Relaxed structures: Pm-3m Ti3InN(100) on P-3m1 Ta2C(01-11)

5 cells of Ti3InN(100) on 5 of Ta2C(01-11), with [011] along [1-213]; the film is strained by +4.3% and −4.3% in the plane and +0.3% along its normal. The learned potential PET-MAD placed the film on the substrate, for up to three pairs of terminations. DFT then relaxed up to 6 Å on each side of the interface, with the rest of the substrate held and the rest of the film rigid, and the same atoms of each slab alone.

The interface (25 C, 15 In, 15 N, 50 Ta and 45 Ti atoms), relaxed in r2SCAN+rVV10:
150
Lattice="-1.5513 5.6192 0 -13.9618 -5.6192 0 0 0 35.84" pbc="T T F"
C -13.961 -0.392 6.738
C -10.858 -0.392 6.738
C -7.756 -0.392 6.738
C -4.653 -0.392 6.738
C -1.55 -0.392 6.738
Ta -13.96 -4.558 6.781
Ta -12.408 1.061 6.781
Ta -9.306 1.061 6.781
Ta -6.203 1.061 6.781
Ta -3.1 1.061 6.781
Ta -12.411 -1.879 7.04
Ta -9.308 -1.879 7.04
Ta -6.206 -1.879 7.04
Ta -4.654 3.74 7.04
Ta -1.552 3.74 7.04
Ta -13.962 -0.236 9.041
Ta -10.859 -0.236 9.041
Ta -7.757 -0.236 9.041
Ta -4.654 -0.236 9.041
Ta -1.551 -0.236 9.041
C -12.411 -1.758 9.159
C -9.308 -1.758 9.159
C -6.205 -1.758 9.159
C -4.654 3.861 9.159
C -1.551 3.861 9.159
Ta -13.963 -3.29 9.338
Ta -10.861 -3.29 9.338
Ta -9.309 2.329 9.338
Ta -6.207 2.329 9.338
Ta -3.104 2.329 9.338
Ta -12.411 -1.522 11.343
Ta -9.308 -1.522 11.343
Ta -6.205 -1.522 11.343
Ta -4.654 4.098 11.343
Ta -1.551 4.098 11.343
C -13.962 -3.05 11.531
C -10.859 -3.05 11.531
C -7.757 -3.05 11.531
C -6.205 2.57 11.531
C -3.103 2.57 11.531
Ta -12.411 -4.578 11.719
Ta -10.859 1.042 11.719
Ta -7.757 1.042 11.719
Ta -4.654 1.042 11.719
Ta -1.551 1.042 11.719
Ta -13.928 -2.849 13.686
Ta -10.878 -2.817 13.738
Ta -7.77 -2.793 13.716
Ta -3.083 2.811 13.685
Ta -6.239 2.859 13.719
C -12.393 -4.373 13.915
C -1.534 1.239 13.851
C -10.86 1.296 13.916
C -7.772 1.332 13.925
C -4.66 1.321 13.875
Ta -1.524 5.327 14.032
Ta -12.389 -0.248 14.085
Ta -9.307 -0.21 14.075
Ta -6.219 -0.176 14.103
Ta -3.125 -0.242 14.061
Ta -1.466 1.374 15.966
Ta -4.699 1.631 16.015
Ta -10.918 1.473 16.112
Ta -12.447 -4.3 16.203
C -9.303 0 16.245
C -3.06 0.05 16.204
Ta -7.851 1.613 16.223
C -1.525 5.39 16.208
Ta -13.853 -1.693 16.26
Ta -7.678 -1.447 16.322
C -12.376 -0.136 16.296
C -6.213 0.156 16.3
Ta -3.072 3.963 16.352
Ta -10.76 -1.577 16.45
Ta -4.62 -1.337 16.488
Ti -3.115 0.803 18.25
Ti -9.333 0.063 18.345
Ti -14.539 -3.263 18.432
Ti -12.509 -0.236 18.447
Ti -6.169 0.567 18.42
Ti -1.643 5.077 18.377
N -12.798 -4.647 18.539
Ti -8.66 -2.789 18.516
N -10.592 -1.434 18.598
N -4.461 -0.729 18.623
N -8.131 1.589 18.57
N -2.5 3.007 18.588
Ti -4.436 3.451 18.639
Ti -11.648 -3.074 18.673
Ti -7.307 3.301 18.772
Ti -12.786 -4.765 20.686
In -13.514 -1.939 20.685
Ti -10.49 -1.422 20.693
In -7.548 -1.072 20.651
Ti -4.547 -0.507 20.714
In -1.687 0.128 20.682
In -11.36 1.309 20.667
Ti -8.404 1.643 20.694
Ti -2.471 2.906 20.683
In -5.46 2.216 20.806
N -12.746 -4.88 22.776
Ti -11.651 -3.2 22.783
Ti -8.705 -2.681 22.798
Ti -5.755 -2.142 22.783
N -10.564 -1.532 22.77
N -4.648 -0.461 22.788
Ti -12.423 -0.378 22.805
Ti -9.469 0.131 22.798
Ti -6.529 0.645 22.832
Ti -3.532 1.217 22.811
N -8.386 1.803 22.772
Ti -0.61 1.89 22.785
N -2.484 2.947 22.77
Ti -4.357 4.014 22.786
Ti -1.425 4.672 22.782
Ti -12.731 -4.923 24.866
In -13.509 -2.111 24.872
Ti -10.559 -1.551 24.866
In -7.614 -0.987 24.872
Ti -4.664 -0.427 24.866
In -1.719 0.137 24.872
In -11.337 1.26 24.872
Ti -8.387 1.821 24.866
In -5.442 2.384 24.872
Ti -2.493 2.944 24.866
N -12.738 -4.924 26.91
N -10.566 -1.552 26.91
N -4.671 -0.428 26.91
N -8.394 1.819 26.91
N -2.5 2.943 26.91
Ti -11.652 -3.237 27.001
Ti -8.702 -2.672 27.023
Ti -5.757 -2.113 27.001
Ti -12.425 -0.424 27.023
Ti -9.48 0.135 27.001
Ti -6.53 0.7 27.023
Ti -3.585 1.259 27.001
Ti -0.635 1.823 27.023
Ti -4.358 4.071 27.023
Ti -1.413 4.63 27.001
Ti -12.739 -4.918 28.961
Ti -10.567 -1.546 28.961
Ti -4.672 -0.422 28.961
Ti -8.395 1.826 28.961
Ti -2.5 2.949 28.961
In -13.514 -2.109 29.148
In -7.619 -0.985 29.148
In -1.724 0.139 29.148
In -11.343 1.262 29.148
In -5.448 2.386 29.148

The strained slab of Pm-3m Ti3InN(100) alone (15 In, 15 N and 45 Ti atoms), relaxed in r2SCAN+rVV10:
75
Lattice="-1.5513 5.6192 0 -13.9618 -5.6192 0 0 0 24" pbc="T T F"
N -12.743 -4.902 6.666
N -10.572 -1.531 6.666
N -4.677 -0.407 6.666
N -8.4 1.841 6.666
N -2.505 2.965 6.666
Ti -11.657 -3.216 6.929
Ti -8.71 -2.655 6.918
Ti -5.763 -2.093 6.929
Ti -12.433 -0.407 6.918
Ti -9.486 0.155 6.928
Ti -6.538 0.717 6.918
Ti -3.591 1.279 6.929
Ti -0.643 1.841 6.918
Ti -4.367 4.089 6.918
Ti -1.419 4.65 6.928
Ti -12.743 -4.902 8.895
In -13.519 -2.093 8.901
Ti -10.571 -1.531 8.895
In -7.624 -0.969 8.901
Ti -4.676 -0.407 8.895
In -1.729 0.155 8.901
In -11.347 1.279 8.901
Ti -8.4 1.841 8.895
In -5.452 2.403 8.901
Ti -2.504 2.965 8.895
N -12.744 -4.902 10.976
Ti -11.658 -3.217 10.978
Ti -8.71 -2.655 10.989
Ti -5.763 -2.093 10.978
N -10.572 -1.531 10.976
Ti -12.433 -0.407 10.989
N -4.677 -0.407 10.976
Ti -9.486 0.155 10.978
Ti -6.538 0.717 10.989
Ti -3.591 1.279 10.978
N -8.4 1.841 10.976
Ti -0.643 1.841 10.989
N -2.505 2.964 10.976
Ti -4.366 4.088 10.989
Ti -1.419 4.65 10.978
Ti -12.744 -4.903 13.058
In -13.521 -2.091 13.065
Ti -10.572 -1.531 13.058
In -7.626 -0.967 13.065
Ti -4.677 -0.407 13.058
In -1.731 0.156 13.065
In -11.35 1.28 13.065
Ti -8.4 1.841 13.058
In -5.455 2.404 13.065
Ti -2.505 2.964 13.058
N -12.751 -4.904 15.103
N -10.579 -1.532 15.103
N -4.684 -0.408 15.103
N -8.407 1.84 15.103
N -2.512 2.963 15.103
Ti -11.664 -3.217 15.194
Ti -8.715 -2.652 15.216
Ti -5.769 -2.093 15.194
Ti -12.438 -0.404 15.216
Ti -9.492 0.155 15.194
Ti -6.543 0.72 15.216
Ti -3.597 1.279 15.194
Ti -0.648 1.843 15.216
Ti -4.371 4.091 15.216
Ti -1.426 4.65 15.194
Ti -12.751 -4.897 17.154
Ti -10.58 -1.526 17.154
Ti -4.685 -0.402 17.154
Ti -8.408 1.846 17.154
Ti -2.513 2.969 17.154
In -13.527 -2.089 17.341
In -7.632 -0.965 17.341
In -1.737 0.159 17.341
In -11.355 1.283 17.341
In -5.46 2.406 17.341

The interface (25 C, 15 In, 15 N, 50 Ta and 45 Ti atoms), relaxed in r2SCAN+rVV10:
150
Lattice="-1.5513 5.6192 0 -13.9618 -5.6192 0 0 0 35.84" pbc="T T F"
Ta -13.96 -4.558 6.743
C -13.961 -0.392 6.701
C -10.858 -0.392 6.701
C -7.756 -0.392 6.701
C -4.653 -0.392 6.701
C -1.55 -0.392 6.701
Ta -12.408 1.061 6.743
Ta -9.306 1.061 6.743
Ta -6.203 1.061 6.743
Ta -3.1 1.061 6.743
Ta -12.411 -1.879 7.002
Ta -9.308 -1.879 7.002
Ta -6.206 -1.879 7.002
Ta -4.654 3.74 7.002
Ta -1.552 3.74 7.002
Ta -13.962 -0.236 9.004
Ta -10.859 -0.236 9.004
Ta -7.757 -0.236 9.004
Ta -4.654 -0.236 9.004
Ta -1.551 -0.236 9.004
C -12.411 -1.758 9.122
C -9.308 -1.758 9.122
C -6.205 -1.758 9.122
C -4.654 3.861 9.122
C -1.551 3.861 9.122
Ta -13.963 -3.29 9.3
Ta -10.861 -3.29 9.3
Ta -9.309 2.329 9.3
Ta -6.207 2.329 9.3
Ta -3.104 2.329 9.3
Ta -12.411 -1.522 11.305
Ta -9.308 -1.522 11.305
Ta -6.205 -1.522 11.305
Ta -4.654 4.098 11.305
Ta -1.551 4.098 11.305
C -13.962 -3.05 11.493
C -10.859 -3.05 11.493
C -7.757 -3.05 11.493
C -6.205 2.57 11.493
C -3.103 2.57 11.493
Ta -12.411 -4.578 11.681
Ta -10.859 1.042 11.681
Ta -7.757 1.042 11.681
Ta -4.654 1.042 11.681
Ta -1.551 1.042 11.681
Ta -13.94 -2.827 13.674
Ta -10.858 -2.825 13.686
Ta -7.761 -2.803 13.688
Ta -6.211 2.831 13.67
Ta -3.098 2.809 13.658
C -1.544 1.263 13.839
C -12.394 -4.37 13.877
C -10.855 1.27 13.886
C -7.764 1.295 13.867
C -4.661 1.29 13.864
Ta -12.396 -0.28 13.988
Ta -6.22 -0.233 13.982
Ta -3.121 -0.228 14.031
Ta -1.54 5.348 14.007
Ta -9.307 -0.242 14.059
Ta -1.522 1.393 15.976
Ta -4.692 1.521 16.04
Ta -12.407 -4.269 16.071
C -12.385 -0.14 16.142
C -6.203 -0.016 16.117
Ta -10.897 1.41 16.066
Ta -7.758 1.475 16.061
Ta -3.104 4.043 16.24
C -1.516 5.452 16.247
Ta -13.896 -1.653 16.321
Ta -4.666 -1.478 16.343
C -9.292 -0.044 16.298
C -3.104 0 16.257
Ta -10.8 -1.6 16.355
Ta -7.701 -1.512 16.358
Ti -3.204 0.778 18.422
Ti -9.315 0.111 18.535
In -6.308 0.313 18.502
Ti -1.562 4.869 18.478
In -8.826 -2.818 18.64
In -12.454 -0.323 18.586
In -0.582 2.045 18.577
Ti -7.38 2.925 18.627
In -4.42 3.483 18.619
Ti -11.698 -3.099 18.664
Ti -4.546 -0.733 20.584
N -9.472 -0.005 20.64
Ti -1.684 0.049 20.591
N -3.543 1.031 20.601
N -1.453 4.546 20.627
Ti -12.777 -4.973 20.676
N -11.693 -3.307 20.735
Ti -13.542 -2.103 20.724
Ti -10.587 -1.642 20.716
Ti -7.57 -1.131 20.679
Ti -5.445 1.983 20.718
Ti -2.529 2.813 20.653
N -7.259 3.271 20.689
Ti -11.359 1.161 20.751
Ti -8.408 1.648 20.787
Ti -3.582 1.05 22.745
In -4.343 3.885 22.744
Ti -11.678 -3.34 22.799
In -8.697 -2.802 22.786
Ti -5.71 -2.251 22.775
In -12.451 -0.527 22.799
Ti -9.508 -0.021 22.767
In -6.543 0.51 22.804
In -0.666 1.716 22.761
Ti -1.444 4.537 22.756
N -11.664 -3.378 24.849
N -5.769 -2.254 24.849
N -9.492 -0.006 24.849
N -3.597 1.118 24.849
N -1.425 4.489 24.849
Ti -12.752 -5.061 24.869
Ti -13.525 -2.25 24.871
Ti -10.58 -1.69 24.869
Ti -7.63 -1.126 24.871
Ti -4.685 -0.566 24.869
Ti -1.735 -0.002 24.871
Ti -11.353 1.122 24.871
Ti -8.408 1.682 24.869
Ti -5.458 2.245 24.871
Ti -2.513 2.806 24.869
In -8.713 -2.809 26.94
In -12.436 -0.561 26.94
In -6.541 0.562 26.94
In -0.646 1.686 26.94
In -4.369 3.934 26.94
Ti -11.661 -3.373 26.957
Ti -5.766 -2.249 26.957
Ti -9.489 -0.001 26.957
Ti -3.594 1.123 26.957
Ti -1.422 4.494 26.957
Ti -12.749 -5.061 28.922
Ti -10.577 -1.689 28.922
Ti -4.682 -0.565 28.922
Ti -8.405 1.683 28.922
Ti -2.51 2.806 28.922
Ti -13.518 -2.251 28.953
Ti -7.623 -1.127 28.953
Ti -1.728 -0.003 28.953
Ti -11.346 1.12 28.953
Ti -5.451 2.244 28.953
N -11.658 -3.377 29.186
N -5.763 -2.253 29.186
N -9.486 -0.005 29.186
N -3.591 1.118 29.186
N -1.419 4.49 29.186

The strained slab of Pm-3m Ti3InN(100) alone (15 In, 15 N and 45 Ti atoms), relaxed in r2SCAN+rVV10:
75
Lattice="-1.5513 5.6192 0 -13.9618 -5.6192 0 0 0 24" pbc="T T F"
In -8.68 -2.821 6.688
In -12.403 -0.573 6.688
In -6.508 0.551 6.688
In -0.613 1.674 6.688
In -4.336 3.922 6.688
Ti -11.627 -3.383 6.824
Ti -5.732 -2.259 6.824
Ti -9.456 -0.012 6.824
Ti -3.561 1.112 6.824
Ti -1.389 4.484 6.824
N -11.627 -3.383 8.841
N -5.732 -2.259 8.841
N -9.455 -0.012 8.841
N -3.56 1.112 8.841
N -1.388 4.484 8.841
Ti -12.713 -5.069 8.876
Ti -13.489 -2.259 8.9
Ti -10.541 -1.697 8.876
Ti -7.594 -1.136 8.9
Ti -4.646 -0.574 8.876
Ti -1.699 -0.012 8.9
Ti -11.317 1.112 8.9
Ti -8.369 1.674 8.876
Ti -5.422 2.236 8.9
Ti -2.474 2.798 8.876
Ti -11.627 -3.383 10.927
In -8.679 -2.821 10.947
Ti -5.732 -2.26 10.927
In -12.402 -0.574 10.947
Ti -9.455 -0.012 10.927
In -6.507 0.55 10.947
Ti -3.56 1.112 10.927
In -0.612 1.674 10.947
In -4.335 3.922 10.947
Ti -1.389 4.484 10.927
Ti -12.713 -5.07 13.025
N -11.626 -3.386 13.005
Ti -13.487 -2.259 13.027
N -5.731 -2.263 13.005
Ti -10.541 -1.698 13.025
Ti -7.592 -1.135 13.027
Ti -4.646 -0.575 13.025
N -9.454 -0.015 13.005
Ti -1.697 -0.011 13.027
Ti -11.315 1.113 13.027
N -3.559 1.109 13.005
Ti -8.37 1.673 13.025
Ti -5.42 2.236 13.027
Ti -2.475 2.797 13.025
N -1.387 4.481 13.005
Ti -11.623 -3.382 15.113
In -8.674 -2.818 15.096
Ti -5.728 -2.258 15.113
In -12.397 -0.57 15.096
Ti -9.451 -0.01 15.113
In -6.502 0.553 15.096
Ti -3.556 1.114 15.113
In -0.607 1.677 15.096
In -4.331 3.925 15.096
Ti -1.384 4.485 15.113
Ti -12.71 -5.069 17.078
Ti -13.48 -2.26 17.109
Ti -10.539 -1.698 17.078
Ti -7.585 -1.136 17.109
Ti -4.644 -0.574 17.078
Ti -1.69 -0.012 17.109
Ti -11.308 1.112 17.109
Ti -8.367 1.674 17.078
Ti -5.413 2.235 17.109
Ti -2.472 2.797 17.078
N -11.62 -3.386 17.343
N -5.725 -2.262 17.343
N -9.448 -0.014 17.343
N -3.553 1.109 17.343
N -1.381 4.481 17.343
